Relaxed structures from a DFT study of these cases:
- bis(cyclopentadienyl)dimethylhafnium adsorbed on a full inhibitor layer of (dimethylamino)trimethylsilane (bound by SiMe3(NMe2) + H* → SiC3H9* + C2H7N; 2.5 per nm²) on amorphous HfO2 with 6.7 OH per nm²
- the reaction O-H* + HfCp2Me2 → O-Hf(C5H5)2Me* + CH4 (HfCp2Me2 = bis(cyclopentadienyl)dimethylhafnium) at a full inhibitor layer of (dimethylamino)trimethylsilane (bound by SiMe3(NMe2) + H* → SiC3H9* + C2H7N; 2.5 per nm²) on amorphous HfO2 with 6.7 OH per nm²
- the reaction O-H* + HfCp2Me2 → O-Hf(C5H5)Me2* + CpH (HfCp2Me2 = bis(cyclopentadienyl)dimethylhafnium) at a full inhibitor layer of (dimethylamino)trimethylsilane (bound by SiMe3(NMe2) + H* → SiC3H9* + C2H7N; 2.5 per nm²) on amorphous HfO2 with 6.7 OH per nm²
- the reaction O-[C3H9Si]* + HfCp2Me2 → O-Hf(C5H5)2Me* + [C3H9Si]Me (HfCp2Me2 = bis(cyclopentadienyl)dimethylhafnium) at a full inhibitor layer of (dimethylamino)trimethylsilane (bound by SiMe3(NMe2) + H* → SiC3H9* + C2H7N; 2.5 per nm²) on amorphous HfO2 with 6.7 OH per nm²
- bis(cyclopentadienyl)dimethylhafnium adsorbed on a full inhibitor layer of (dimethylamino)trimethylsilane (bound by SiMe3(NMe2) + H* → SiC3H9* + C2H7N; 2.5 per nm²), less one molecule per cell, on amorphous HfO2 with 6.7 OH per nm²
- the reaction O-H* + HfCp2Me2 → O-Hf(C5H5)2Me* + CH4 (HfCp2Me2 = bis(cyclopentadienyl)dimethylhafnium) at a full inhibitor layer of (dimethylamino)trimethylsilane (bound by SiMe3(NMe2) + H* → SiC3H9* + C2H7N; 2.5 per nm²), less one molecule per cell, on amorphous HfO2 with 6.7 OH per nm²
- the reaction O-H* + HfCp2Me2 → O-Hf(C5H5)Me2* + CpH (HfCp2Me2 = bis(cyclopentadienyl)dimethylhafnium) at a full inhibitor layer of (dimethylamino)trimethylsilane (bound by SiMe3(NMe2) + H* → SiC3H9* + C2H7N; 2.5 per nm²), less one molecule per cell, on amorphous HfO2 with 6.7 OH per nm²
- the reaction O-[C3H9Si]* + HfCp2Me2 → O-Hf(C5H5)2Me* + [C3H9Si]Me (HfCp2Me2 = bis(cyclopentadienyl)dimethylhafnium) at a full inhibitor layer of (dimethylamino)trimethylsilane (bound by SiMe3(NMe2) + H* → SiC3H9* + C2H7N; 2.5 per nm²), less one molecule per cell, on amorphous HfO2 with 6.7 OH per nm²

They can include metastable forms and reference structures, such as a clean host or a free molecule. Learned potentials proposed many of the starting structures, and made any amorphous part.

A slab (C20H50Hf29O63Si3), relaxed in r2SCAN+rVV10 with the first 49 atoms held:
165
Lattice="11.0452 0 0 -0.3012 10.8186 0 0 0 32.5" pbc="T T F"
H 3.936 6.808 6
O 4.147 7.473 6.655
H 0.503 1.544 7.021
H 2.618 3.776 7.005
O 1.034 0.885 7.479
O 1.971 3.436 7.627
H 6.892 8.544 7.691
O 1.544 9.102 7.869
O 9.528 8.735 8.066
Hf 3.057 7.979 8.209
H 4.377 10.627 8.22
O 2.018 6.307 8.3
O 4.565 9.685 8.312
O 6.901 8.257 8.61
Hf -0.088 9.996 8.559
O 10.165 4.413 8.75
Hf 2.333 1.742 8.914
O 4.261 1.958 8.916
Hf 1.026 4.792 8.981
H 6.879 6.044 8.958
O 9.872 0.572 9.287
O 6.962 5.309 9.578
O 7.571 2.533 9.751
Hf 8.725 8.243 9.782
O 1.72 0.124 9.932
Hf 5.617 9.168 10.042
O 1.548 3.061 10.13
Hf 8.717 4.309 10.109
O 3.958 7.954 10.117
Hf 5.618 2.347 10.356
O 9.403 6.454 10.389
O 10.53 9.066 10.431
O 5.564 0.263 10.567
Hf 8.797 1.012 10.78
O 7.66 9.826 10.836
O 0.983 5.385 10.872
O 5.046 4.194 10.951
O 6.887 7.56 10.973
O 9.74 2.813 11.216
Hf 6.206 5.764 11.69
O 1.466 8.172 11.661
Hf 0.733 10.249 11.7
Hf -0.152 6.857 11.828
Hf 0.517 3.438 11.92
O 7.726 4.499 11.956
O 4.279 2.079 12.061
O 6.846 1.814 12.203
Hf 3.387 7.977 12.179
O 5.192 9.052 12.168
O 9.979 0.178 12.249
O 1.003 1.508 12.36
O 4.147 6.123 12.377
Hf 5.178 0.312 12.631
O 10.301 5.04 12.618
O 2.783 10.189 12.555
Hf 4.035 3.934 12.789
O 9.385 8.109 12.763
Hf 7.355 8.697 12.766
O 2.071 4.092 13.239
O 6.731 6.889 13.479
O 6.645 10.461 13.528
Hf 7.45 3.171 13.604
O 5.791 4.352 13.563
O 0.438 9.898 13.743
O 0.358 6.919 13.913
Hf 10.737 1.046 13.983
O -0.08 3.124 14.24
O 2.981 8.151 14.236
O 8.809 1.709 14.275
O 4.388 0.278 14.493
Hf 10.277 5.151 14.597
Hf 10.069 8.595 14.717
Hf 2.272 10.134 14.737
O 3.848 3.026 14.831
O 8.336 4.639 14.831
O 7.945 8.79 14.816
O 6.447 1.962 14.983
O 1.558 1.195 15.058
Hf 7.861 0.148 15.181
Hf 1.852 3.219 15.156
H 5.656 4.744 15.267
Hf 7.361 6.569 15.388
Hf 1.86 6.963 15.409
O 9.595 10.538 15.389
O 9.443 6.824 15.581
O 0.936 5.043 15.712
O 0.985 8.651 15.949
Hf 4.802 1.593 15.982
O 5.887 5.228 16.088
O 3.328 6.181 16.425
O 3.223 10.773 16.657
O 6.636 0.281 16.855
O 6.654 7.657 16.865
O 2.602 3.146 17.148
H 10.978 1.162 17.287
H 8.888 2.161 17.305
H 6.152 7.181 17.544
H 3.009 10.448 17.539
H 1.308 0.128 17.577
O 5.193 2.959 17.579
H 6.142 3.144 17.615
Hf 4.201 4.921 17.637
H 8.233 4.852 17.571
H 9.226 9.99 17.797
H 3.614 7.961 17.859
C 0.746 0.962 17.984
H 10.678 3.688 18.037
H 8.698 6.489 18.082
H 7.917 8.869 18.199
Si 7.432 0.389 18.324
C 8.395 1.994 18.271
Si 1.708 2.502 18.425
C 8.454 5.486 18.437
H 7.795 2.878 18.48
C 8.372 9.826 18.46
H 1.239 8.949 18.634
C 0.371 3.71 18.842
O 5.651 5.721 18.756
C 3.363 8.332 18.842
H 0.279 0.627 18.919
H 0.743 4.724 18.93
H 9.353 5.095 18.908
H 9.185 1.984 19.025
O 2.99 5.358 19.136
H -0.003 6.953 19.147
C 2.12 8.856 19.25
H 8.768 9.776 19.479
H 3.412 1.138 19.578
Si 7.025 5.578 19.63
C 6.222 0.425 19.721
H 5.593 1.313 19.659
H 5.27 10.37 19.71
C 2.867 2.055 19.813
H 10.89 3.444 19.763
H 3.59 2.84 20.031
H 5.234 7.952 19.975
C 4.22 8.312 19.968
C 0.24 6.796 20.205
H 7.395 7.984 20.232
H 6.398 3.231 20.292
H 10.744 5.906 20.535
Hf 2.478 6.644 20.513
C 2.223 9.208 20.623
H 6.741 0.448 20.683
H 2.3 1.854 20.726
C 6.922 4.072 20.748
H -0.182 7.65 20.748
C 7.354 7.032 20.762
H 7.919 3.725 21.032
C 3.522 8.892 21.056
H 8.341 6.88 21.211
H 1.429 9.619 21.228
H 4.12 4.192 21.618
H 6.628 7.116 21.574
H 1.46 3.888 21.691
H 6.394 4.328 21.67
H 3.919 9.043 22.048
C 2.015 4.719 22.097
C 3.415 4.878 22.057
C 3.73 6.132 22.626
C 1.463 5.862 22.725
H 4.721 6.545 22.743
H 0.414 6.044 22.898
C 2.516 6.731 23.059
H 2.417 7.692 23.538

A slab (C21H54Hf29O63Si3), relaxed in r2SCAN+rVV10 with the first 49 atoms held:
170
Lattice="11.0452 0 0 -0.3012 10.8186 0 0 0 32.5" pbc="T T F"
H 3.936 6.808 6
O 4.147 7.473 6.655
H 0.503 1.544 7.021
H 2.618 3.776 7.005
O 1.034 0.885 7.479
O 1.971 3.436 7.627
H 6.892 8.544 7.691
O 1.544 9.102 7.869
O 9.528 8.735 8.066
Hf 3.057 7.979 8.209
H 4.377 10.627 8.22
O 2.018 6.307 8.3
O 4.565 9.685 8.312
O 6.901 8.257 8.61
Hf -0.088 9.996 8.559
O 10.165 4.413 8.75
Hf 2.333 1.742 8.914
O 4.261 1.958 8.916
Hf 1.026 4.792 8.981
H 6.879 6.044 8.958
O 9.872 0.572 9.287
O 6.962 5.309 9.578
O 7.571 2.533 9.751
Hf 8.725 8.243 9.782
O 1.72 0.124 9.932
Hf 5.617 9.168 10.042
O 1.548 3.061 10.13
Hf 8.717 4.309 10.109
O 3.958 7.954 10.117
Hf 5.618 2.347 10.356
O 9.403 6.454 10.389
O 10.53 9.066 10.431
O 5.564 0.263 10.567
Hf 8.797 1.012 10.78
O 7.66 9.826 10.836
O 0.983 5.385 10.872
O 5.046 4.194 10.951
O 6.887 7.56 10.973
O 9.74 2.813 11.216
Hf 6.206 5.764 11.69
O 1.466 8.172 11.661
Hf 0.733 10.249 11.7
Hf -0.152 6.857 11.828
Hf 0.517 3.438 11.92
O 7.726 4.499 11.956
O 4.279 2.079 12.061
O 6.846 1.814 12.203
Hf 3.387 7.977 12.179
O 5.192 9.052 12.168
O 9.973 0.184 12.247
O 0.999 1.509 12.357
O 4.145 6.117 12.376
Hf 5.193 0.312 12.629
O 10.298 5.039 12.612
O 2.781 10.187 12.551
Hf 4.033 3.932 12.782
O 9.377 8.112 12.772
Hf 7.35 8.679 12.775
O 2.075 4.069 13.242
O 6.721 6.881 13.477
O 6.66 10.454 13.534
Hf 7.459 3.171 13.603
O 5.788 4.331 13.563
O 0.427 9.907 13.729
O 0.364 6.928 13.905
Hf 10.736 1.046 13.978
O -0.083 3.125 14.247
O 2.984 8.145 14.241
O 8.812 1.71 14.282
O 4.397 0.27 14.481
Hf 10.293 5.157 14.586
Hf 10.071 8.594 14.722
Hf 2.263 10.141 14.723
O 8.336 4.649 14.847
O 3.845 3.036 14.885
O 7.918 8.755 14.855
O 1.558 1.196 15.045
O 6.463 1.943 14.972
Hf 7.862 0.149 15.189
Hf 1.845 3.216 15.171
H 5.598 4.81 15.184
Hf 7.402 6.554 15.405
Hf 1.853 7 15.447
O 9.583 10.53 15.379
O 9.48 6.81 15.578
O 0.962 5.06 15.677
O 0.977 8.712 15.91
Hf 4.825 1.572 15.977
O 5.805 5.289 16.017
O 3.283 6.309 16.563
O 3.493 0.004 16.652
O 6.64 0.301 16.882
O 6.971 7.421 17.105
O 2.502 3.286 17.195
H 10.835 1.421 17.275
H 1.166 0.339 17.433
H 3.073 10.383 17.506
H 8.484 2.501 17.598
O 5.132 2.917 17.581
Hf 4.22 4.912 17.582
H 0.414 6.446 17.588
H 6.504 6.852 17.745
H 6.065 3.073 17.783
C 0.625 1.142 17.925
H 9.231 10.126 17.854
H 2.21 8.896 18.235
H 7.988 8.926 18.24
Si 7.352 0.388 18.399
H -0.052 7.96 18.38
H 3.934 8.502 18.421
Si 1.654 2.602 18.479
H 10.779 4.2 18.482
C 8.381 9.911 18.508
C 8.133 2.093 18.554
C 0.235 6.918 18.565
O 5.763 5.519 18.701
H 0.176 0.738 18.841
H 7.467 2.834 19.007
H 10.402 6.407 18.959
C 3.003 8.677 18.97
H 9.006 2.038 19.207
C 0.365 3.718 19.232
O 3.105 5.326 19.179
H 3.37 1.118 19.439
H 8.771 9.874 19.531
H 3.111 9.541 19.627
H 5.191 10.126 19.635
C 6.102 0.202 19.756
H 5.444 1.071 19.801
C 2.832 2.004 19.783
H 8.536 4.753 19.785
Hf 2.083 6.824 19.8
H 10.765 3.09 19.853
H 0.77 4.488 19.882
H 8.586 6.508 19.963
H 3.559 2.76 20.079
Si 6.265 5.735 20.246
H 6.454 8.171 20.199
C 8.125 5.595 20.345
H 6.621 0.124 20.716
H 2.262 1.723 20.675
H 4.825 7.752 20.712
C 5.875 7.473 20.811
H 5.85 3.439 21.083
H 4.43 4.446 21.342
C 5.52 4.442 21.37
H 8.423 5.482 21.392
H 10.501 6.265 21.49
H 0.199 8.829 21.462
C 0.441 6.638 21.722
C 0.834 7.993 21.719
H 6.17 7.625 21.853
C 1.573 5.852 22.047
C 2.21 8.051 22.034
H 3.888 0.384 22.052
H 1.606 4.773 22.113
H 2.814 8.941 22.094
C 2.669 6.726 22.234
H 5.837 4.601 22.406
H 3.678 6.432 22.483
H 1.115 10.701 23.032
C 3.573 0.638 23.074
C 2.085 0.713 23.21
C 4.03 2.007 23.458
H 5.064 2.318 23.467
C 1.748 1.954 23.614
H 3.704 10.682 23.722
H 0.745 2.309 23.81
C 2.956 2.758 23.768
H 2.971 3.792 24.085

A slab (C16H48Hf29O63Si3), relaxed in r2SCAN+rVV10 with the first 49 atoms held:
159
Lattice="11.0452 0 0 -0.3012 10.8186 0 0 0 32.5" pbc="T T F"
H 3.936 6.808 6
O 4.147 7.473 6.655
H 0.503 1.544 7.021
H 2.618 3.776 7.005
O 1.034 0.885 7.479
O 1.971 3.436 7.627
H 6.892 8.544 7.691
O 1.544 9.102 7.869
O 9.528 8.735 8.066
Hf 3.057 7.979 8.209
H 4.377 10.627 8.22
O 2.018 6.307 8.3
O 4.565 9.685 8.312
O 6.901 8.257 8.61
Hf -0.088 9.996 8.559
O 10.165 4.413 8.75
Hf 2.333 1.742 8.914
O 4.261 1.958 8.916
Hf 1.026 4.792 8.981
H 6.879 6.044 8.958
O 9.872 0.572 9.287
O 6.962 5.309 9.578
O 7.571 2.533 9.751
Hf 8.725 8.243 9.782
O 1.72 0.124 9.932
Hf 5.617 9.168 10.042
O 1.548 3.061 10.13
Hf 8.717 4.309 10.109
O 3.958 7.954 10.117
Hf 5.618 2.347 10.356
O 9.403 6.454 10.389
O 10.53 9.066 10.431
O 5.564 0.263 10.567
Hf 8.797 1.012 10.78
O 7.66 9.826 10.836
O 0.983 5.385 10.872
O 5.046 4.194 10.951
O 6.887 7.56 10.973
O 9.74 2.813 11.216
Hf 6.206 5.764 11.69
O 1.466 8.172 11.661
Hf 0.733 10.249 11.7
Hf -0.152 6.857 11.828
Hf 0.517 3.438 11.92
O 7.726 4.499 11.956
O 4.279 2.079 12.061
O 6.846 1.814 12.203
Hf 3.387 7.977 12.179
O 5.192 9.052 12.168
O 9.973 0.186 12.247
O 0.999 1.509 12.356
O 4.145 6.117 12.376
O 2.779 10.187 12.55
Hf 5.195 0.312 12.628
O 10.297 5.04 12.611
Hf 4.032 3.932 12.782
O 9.376 8.112 12.773
Hf 7.349 8.676 12.777
O 2.075 4.07 13.245
O 6.72 6.878 13.479
O 6.663 10.453 13.53
Hf 7.459 3.171 13.603
O 5.786 4.328 13.564
O 0.426 9.908 13.728
O 0.364 6.929 13.905
Hf 10.736 1.048 13.977
O -0.083 3.127 14.245
O 2.984 8.145 14.242
O 8.813 1.712 14.284
O 4.399 0.265 14.479
Hf 10.293 5.158 14.585
Hf 10.071 8.594 14.722
Hf 2.262 10.142 14.721
O 8.334 4.65 14.847
O 3.843 3.035 14.891
O 7.915 8.752 14.858
O 1.558 1.199 15.044
O 6.466 1.941 14.971
Hf 7.862 0.149 15.186
Hf 1.844 3.219 15.174
H 5.594 4.808 15.187
Hf 7.402 6.551 15.41
Hf 1.853 6.998 15.448
O 9.583 10.53 15.375
O 9.48 6.811 15.579
O 0.957 5.062 15.678
O 0.979 8.715 15.906
Hf 4.827 1.568 15.973
O 5.805 5.283 16.02
O 3.283 6.296 16.559
O 3.478 0.027 16.654
O 6.632 0.285 16.873
O 6.976 7.405 17.118
H 10.832 1.461 17.249
O 2.494 3.307 17.207
H 1.154 0.37 17.442
H 8.455 2.498 17.541
H 3.117 10.358 17.488
O 5.118 2.904 17.586
Hf 4.223 4.905 17.587
H 0.453 6.433 17.616
H 6.046 3.058 17.807
H 6.52 6.829 17.759
H 9.244 10.127 17.821
C 0.604 1.178 17.919
H 2.33 8.818 18.098
H 8.007 8.922 18.217
H 0.025 7.998 18.333
H 4.059 8.49 18.344
Si 7.362 0.378 18.381
C 8.132 2.091 18.508
Si 1.641 2.626 18.486
H 10.755 4.208 18.518
C 8.399 9.91 18.48
C 0.298 6.964 18.567
O 5.785 5.475 18.706
H 0.13 0.78 18.823
C 3.112 8.67 18.861
H 7.467 2.826 18.97
H 10.467 6.486 19.005
H 9.019 2.054 19.143
O 3.127 5.341 19.195
C 0.37 3.75 19.258
H 3.371 1.136 19.413
H 3.176 9.574 19.469
H 8.794 9.875 19.501
H 5.407 1 19.749
H 8.604 6.3 19.71
H 5.304 10.057 19.707
C 6.136 0.188 19.756
C 2.817 2 19.783
Hf 2.158 6.886 19.786
H 10.793 3.134 19.914
H 0.789 4.542 19.871
H 8.532 4.549 19.91
H 3.531 2.756 20.109
H 6.575 8.099 20.241
C 8.16 5.496 20.303
Si 6.303 5.667 20.25
H 6.664 0.226 20.714
H 2.248 1.674 20.659
H 4.917 7.721 20.683
C 5.953 7.412 20.823
H 5.808 3.376 21.064
H 8.52 5.594 21.331
H 4.439 4.45 21.352
C 5.528 4.388 21.372
H 0.554 9.217 21.36
H 10.508 6.776 21.483
C 1.065 8.309 21.645
C 0.49 7.021 21.699
H 6.209 7.549 21.878
C 2.436 8.194 21.96
H 3.153 9 21.986
C 1.509 6.103 22.056
H 1.391 5.037 22.184
C 2.713 6.83 22.217
H 5.864 4.516 22.405
H 3.673 6.416 22.484

A slab (C18H46Hf29O63Si2), relaxed in r2SCAN+rVV10 with the first 49 atoms held:
158
Lattice="11.0452 0 0 -0.3012 10.8186 0 0 0 32.5" pbc="T T F"
H 3.936 6.808 6
O 4.147 7.473 6.655
H 0.503 1.544 7.021
H 2.618 3.776 7.005
O 1.034 0.885 7.479
O 1.971 3.436 7.627
H 6.892 8.544 7.691
O 1.544 9.102 7.869
O 9.528 8.735 8.066
Hf 3.057 7.979 8.209
H 4.377 10.627 8.22
O 2.018 6.307 8.3
O 4.565 9.685 8.312
O 6.901 8.257 8.61
Hf -0.088 9.996 8.559
O 10.165 4.413 8.75
Hf 2.333 1.742 8.914
O 4.261 1.958 8.916
Hf 1.026 4.792 8.981
H 6.879 6.044 8.958
O 9.872 0.572 9.287
O 6.962 5.309 9.578
O 7.571 2.533 9.751
Hf 8.725 8.243 9.782
O 1.72 0.124 9.932
Hf 5.617 9.168 10.042
O 1.548 3.061 10.13
Hf 8.717 4.309 10.109
O 3.958 7.954 10.117
Hf 5.618 2.347 10.356
O 9.403 6.454 10.389
O 10.53 9.066 10.431
O 5.564 0.263 10.567
Hf 8.797 1.012 10.78
O 7.66 9.826 10.836
O 0.983 5.385 10.872
O 5.046 4.194 10.951
O 6.887 7.56 10.973
O 9.74 2.813 11.216
Hf 6.206 5.764 11.69
O 1.466 8.172 11.661
Hf 0.733 10.249 11.7
Hf -0.152 6.857 11.828
Hf 0.517 3.438 11.92
O 7.726 4.499 11.956
O 4.279 2.079 12.061
O 6.846 1.814 12.203
Hf 3.387 7.977 12.179
O 5.192 9.052 12.168
O 9.964 0.18 12.266
O 0.995 1.493 12.352
O 4.183 6.124 12.353
O 2.783 10.186 12.547
Hf 5.16 0.3 12.628
O 10.288 5.042 12.599
Hf 7.384 8.694 12.743
Hf 4.044 3.954 12.826
O 9.407 8.105 12.797
O 2.074 4.002 13.153
O 6.755 6.893 13.476
O 6.709 10.466 13.471
Hf 7.487 3.153 13.59
O 5.811 4.318 13.619
O 0.44 9.917 13.731
O 0.384 6.882 13.919
Hf 10.789 1.073 13.997
O -0.054 3.163 14.216
O 3.004 8.11 14.239
O 8.862 1.75 14.28
O 4.464 0.061 14.522
Hf 10.24 5.16 14.583
O 8.293 4.717 14.83
Hf 10.151 8.614 14.751
Hf 2.249 10.081 14.751
O 3.876 2.795 14.854
O 7.934 8.77 14.854
O 6.537 1.892 15.021
H 5.777 4.925 14.962
Hf 7.891 0.155 15.129
O 1.562 1.235 15.081
Hf 1.881 3.348 15.114
O 3.222 5.232 15.129
Hf 7.459 6.702 15.382
Hf 1.91 6.82 15.375
O 9.614 10.535 15.413
O 9.488 6.852 15.627
O 0.764 5.046 15.818
Hf 4.852 1.429 15.949
O 5.869 5.382 15.881
O 0.991 8.642 15.857
O 3.1 10.752 16.688
O 6.171 10.813 16.654
Hf 4.193 4.86 16.911
H 6.007 9.931 17.019
O 6.823 7.597 17.079
O 2.558 3.494 17.162
O 2.961 6.631 17.189
H 0.452 1.316 17.38
H 10.539 2.801 17.441
O 5.13 2.946 17.418
H 2.495 10.788 17.435
H 6.248 7.067 17.645
H 5.942 3.031 17.927
H 10.506 10.057 17.854
C 0.189 2.171 18.008
H 2.953 7.159 17.991
H 8.702 0.67 18.285
Si 1.689 3.145 18.538
H 9.062 7.897 18.472
H 0.498 5.299 18.677
O 4.88 5.473 18.671
C 10.646 9.44 18.729
H 10.701 1.799 18.885
H 7.081 9.236 18.901
C 9.883 8.291 19.055
C 8.273 0.431 19.246
H 3.153 1.236 19.205
C 1.135 4.724 19.354
H 4.491 8.451 19.474
H 1.975 5.361 19.638
C 7.273 10.06 19.575
C 2.819 2.172 19.659
H 7.336 7.09 19.745
C 0.592 9.603 19.724
H 1.314 10.403 19.785
H 3.719 2.757 19.857
H 3.064 7.592 20.085
Si 5.075 6.119 20.161
C 4.139 7.742 20.231
H 0.566 4.508 20.264
C 10.4 7.752 20.255
C 8.318 1.246 20.4
H 7.435 5.436 20.351
H 8.8 2.209 20.482
C 6.899 6.385 20.454
H 2.349 1.938 20.616
C 0.434 8.564 20.671
H 10.016 6.892 20.781
Hf 9.414 9.999 20.835
C 6.896 10.145 20.934
H 0.178 1.639 21.161
H 4.246 8.23 21.204
C 7.661 0.559 21.443
H 3.375 4.756 21.4
H 4.979 4.026 21.488
C 4.44 4.976 21.494
H 7.088 6.762 21.461
H 6.378 9.384 21.496
H 1.009 8.439 21.576
C 10.945 0.794 21.798
H 0.827 0.391 22.218
H 7.562 0.901 22.462
H 4.597 5.432 22.476
H 10.36 1.212 22.626
H 8.46 7.98 22.661
C 9.034 8.906 22.755
H 9.991 8.633 23.214
H 8.496 9.545 23.464

A slab (C18H46Hf29O63Si2), relaxed in r2SCAN+rVV10 with the first 49 atoms held:
158
Lattice="11.0452 0 0 -0.3012 10.8186 0 0 0 32.5" pbc="T T F"
H 3.936 6.808 6
O 4.147 7.473 6.655
H 0.503 1.544 7.021
H 2.618 3.776 7.005
O 1.034 0.885 7.479
O 1.971 3.436 7.627
H 6.892 8.544 7.691
O 1.544 9.102 7.869
O 9.528 8.735 8.066
Hf 3.057 7.979 8.209
H 4.377 10.627 8.22
O 2.018 6.307 8.3
O 4.565 9.685 8.312
O 6.901 8.257 8.61
Hf -0.088 9.996 8.559
O 10.165 4.413 8.75
Hf 2.333 1.742 8.914
O 4.261 1.958 8.916
Hf 1.026 4.792 8.981
H 6.879 6.044 8.958
O 9.872 0.572 9.287
O 6.962 5.309 9.578
O 7.571 2.533 9.751
Hf 8.725 8.243 9.782
O 1.72 0.124 9.932
Hf 5.617 9.168 10.042
O 1.548 3.061 10.13
Hf 8.717 4.309 10.109
O 3.958 7.954 10.117
Hf 5.618 2.347 10.356
O 9.403 6.454 10.389
O 10.53 9.066 10.431
O 5.564 0.263 10.567
Hf 8.797 1.012 10.78
O 7.66 9.826 10.836
O 0.983 5.385 10.872
O 5.046 4.194 10.951
O 6.887 7.56 10.973
O 9.74 2.813 11.216
Hf 6.206 5.764 11.69
O 1.466 8.172 11.661
Hf 0.733 10.249 11.7
Hf -0.152 6.857 11.828
Hf 0.517 3.438 11.92
O 7.726 4.499 11.956
O 4.279 2.079 12.061
O 6.846 1.814 12.203
Hf 3.387 7.977 12.179
O 5.192 9.052 12.168
O 9.956 0.168 12.264
O 0.985 1.479 12.341
O 4.179 6.112 12.337
O 2.79 10.173 12.54
Hf 5.157 0.3 12.627
O 10.295 5.038 12.593
Hf 7.392 8.698 12.742
Hf 4.038 3.994 12.793
O 9.407 8.094 12.795
O 2.092 3.886 13.153
O 6.744 6.886 13.473
O 6.699 10.461 13.473
Hf 7.482 3.134 13.607
O 5.788 4.27 13.628
O 0.445 9.907 13.73
O 0.381 6.88 13.917
Hf 10.793 1.068 13.99
O -0.064 3.16 14.221
O 3.02 8.103 14.233
O 8.867 1.742 14.26
O 4.43 0.127 14.513
Hf 10.226 5.159 14.577
O 8.279 4.705 14.81
Hf 10.163 8.598 14.764
O 7.948 8.768 14.84
Hf 2.249 10.066 14.752
H 5.802 4.88 14.971
O 3.209 5.186 15.028
Hf 7.915 0.14 15.123
O 1.568 1.23 15.083
O 6.565 1.862 15.084
Hf 1.864 3.333 15.148
O 3.916 2.845 15.212
Hf 7.422 6.695 15.372
Hf 1.935 6.795 15.376
O 9.629 10.533 15.396
O 9.453 6.838 15.626
O 0.757 5.064 15.796
O 5.884 5.322 15.894
O 1.004 8.613 15.851
Hf 4.919 1.313 16.055
O 3.13 10.626 16.686
O 6.237 10.676 16.669
Hf 4.179 4.646 16.818
O 6.636 7.71 16.946
H 6.126 9.733 16.903
H 10.714 2.192 17.142
O 3.035 6.505 17.132
O 2.373 3.56 17.221
H 5.999 7.227 17.486
H 2.581 10.516 17.468
O 5.033 2.748 17.579
H 10.177 3.817 17.607
H 8.884 8.948 17.684
H 10.93 0.161 18.032
C 10.71 2.929 17.954
H 3.05 6.898 18.008
C 9.767 8.943 18.309
H 5.413 2.769 18.46
Si 1.388 3.376 18.538
C 10.668 10.019 18.521
H 8.425 0.875 18.58
H 7.684 4.216 18.562
O 4.81 5.278 18.608
H 7.818 5.975 18.642
H 10.134 2.496 18.776
H 2.323 1.147 18.891
H 0.922 5.758 18.913
C 10.197 7.855 19.097
C 7.579 5.081 19.225
H 9.709 6.896 19.172
H 6.718 9.493 19.163
C 0.609 9.581 19.436
C 2.14 2.003 19.543
C 1.317 4.946 19.526
C 8.186 0.526 19.574
C 0.311 8.252 19.798
H 1.417 10.169 19.839
H 2.313 5.234 19.876
Si 5.828 5.183 19.879
C 7.134 10.183 19.883
H 3.105 2.312 19.951
H 8.32 4.986 20.024
H 1.508 1.675 20.369
H 0.669 4.836 20.4
H 5.788 7.602 20.37
H 5.713 2.704 20.451
H 0.85 7.657 20.519
Hf 9.452 9.701 20.664
C 8.576 1.13 20.789
H 9.177 2.021 20.898
C 5.498 3.665 20.932
C 5.556 6.696 20.936
H 4.507 6.755 21.241
H 4.465 3.638 21.287
C 7.043 10.088 21.293
H 8.371 7.157 21.391
C 8.056 0.352 21.85
H 6.143 3.701 21.816
H 6.17 6.7 21.838
H 6.539 9.31 21.843
C 9.004 7.888 21.905
H 0.271 0.897 22.046
H 9.943 7.378 22.147
C -0.228 10.646 22.172
H 0.739 10.145 22.265
H 8.508 8.14 22.848
H 8.201 0.544 22.902
H 10.305 10.549 23.138
